Relaxed crystal structures

Nb3WS8 (R3m), relaxed in optB86b-vdW:
{"group": "R3m", "cell": {"a": 3.284, "c": 72.732}, "sites": [["Nb", "3a", 0, 0, 0], ["Nb", "3a", 0, 0, 0.2498], ["Nb", "3a", 0, 0, 0.4996], ["W", "3a", 0, 0, 0.7499], ["S", "3a", 0, 0, 0.0621], ["S", "3a", 0, 0, 0.1043], ["S", "3a", 0, 0, 0.3116], ["S", "3a", 0, 0, 0.3551], ["S", "3a", 0, 0, 0.5614], ["S", "3a", 0, 0, 0.6049], ["S", "3a", 0, 0, 0.8112], ["S", "3a", 0, 0, 0.8547]]}

SnNbS2 (P63/mmc), relaxed in optB86b-vdW:
{"group": "P6_3/mmc", "cell": {"a": 3.328, "c": 17.439}, "sites": [["Sn", "2a", 0, 0, 0], ["Nb", "2c", "1/3", "2/3", 0.25], ["S", "4e", 0, 0, 0.1604]]}

Nb2NS2 (P-3m1), relaxed in optB86b-vdW:
{"group": "P-3m1", "cell": {"a": 3.289, "c": 8.492}, "sites": [["N", "1a", 0, 0, 0], ["Nb", "2d", "1/3", "2/3", 0.1339], ["S", "2d", "2/3", "1/3", 0.3232]]}

Ta3NbC2S4 (P3m1), relaxed in optB86b-vdW:
{"group": "P3m1", "cell": {"a": 3.269, "c": 17.222}, "sites": [["C", "1a", 0, 0, 0], ["C", "1a", 0, 0, 0.501], ["Nb", "1b", "1/3", "2/3", 0.0703], ["Ta", "1c", "2/3", "1/3", 0.9325], ["Ta", "1b", "1/3", "2/3", 0.5698], ["Ta", "1c", "2/3", "1/3", 0.4322], ["S", "1c", "2/3", "1/3", 0.1653], ["S", "1b", "1/3", "2/3", 0.8378], ["S", "1c", "2/3", "1/3", 0.6642], ["S", "1b", "1/3", "2/3", 0.3378]]}

HfNbCS2 (P3m1), relaxed in optB86b-vdW:
{"group": "P3m1", "cell": {"a": 3.331, "c": 8.727}, "sites": [["C", "1a", 0, 0, 0], ["Nb", "1b", "1/3", "2/3", 0.1389], ["Hf", "1c", "2/3", "1/3", 0.8496], ["S", "1c", "2/3", "1/3", 0.3207], ["S", "1b", "1/3", "2/3", 0.6654]]}

InNb2CS2 (P-3m1), relaxed in optB86b-vdW:
{"group": "P-3m1", "cell": {"a": 3.282, "c": 22.74}, "sites": [["In", "2d", "1/3", "2/3", 0.0648], ["S", "2d", "1/3", "2/3", 0.1873], ["Nb", "2d", "2/3", "1/3", 0.2598], ["C", "2c", 0, 0, 0.3115], ["Nb", "2d", "1/3", "2/3", 0.3633], ["S", "2d", "2/3", "1/3", 0.4351]]}

In3NbS2 (P-3m1), relaxed in optB86b-vdW:
{"group": "P-3m1", "cell": {"a": 3.324, "c": 28.419}, "sites": [["In", "2d", "1/3", "2/3", 0.0475], ["In", "2c", 0, 0, 0.1438], ["In", "2d", "2/3", "1/3", 0.2454], ["S", "2d", "2/3", "1/3", 0.3413], ["Nb", "2c", 0, 0, 0.3966], ["S", "2d", "2/3", "1/3", 0.4513]]}

InNbS2 (P-6m2), relaxed in optB86b-vdW:
{"group": "P-6m2", "cell": {"a": 3.306, "c": 8.765}, "sites": [["In", "1a", 0, 0, 0], ["Nb", "1d", "1/3", "2/3", 0.5], ["S", "2g", 0, 0, 0.3208]]}

InNb2CS2 (P-3m1), relaxed in r2SCAN+rVV10:
{"group": "P-3m1", "cell": {"a": 3.293, "c": 22.552}, "sites": [["In", "2d", "1/3", "2/3", 0.064], ["S", "2d", "1/3", "2/3", 0.1852], ["Nb", "2d", "2/3", "1/3", 0.2578], ["C", "2c", 0, 0, 0.3095], ["Nb", "2d", "1/3", "2/3", 0.3619], ["S", "2d", "2/3", "1/3", 0.4333]]}
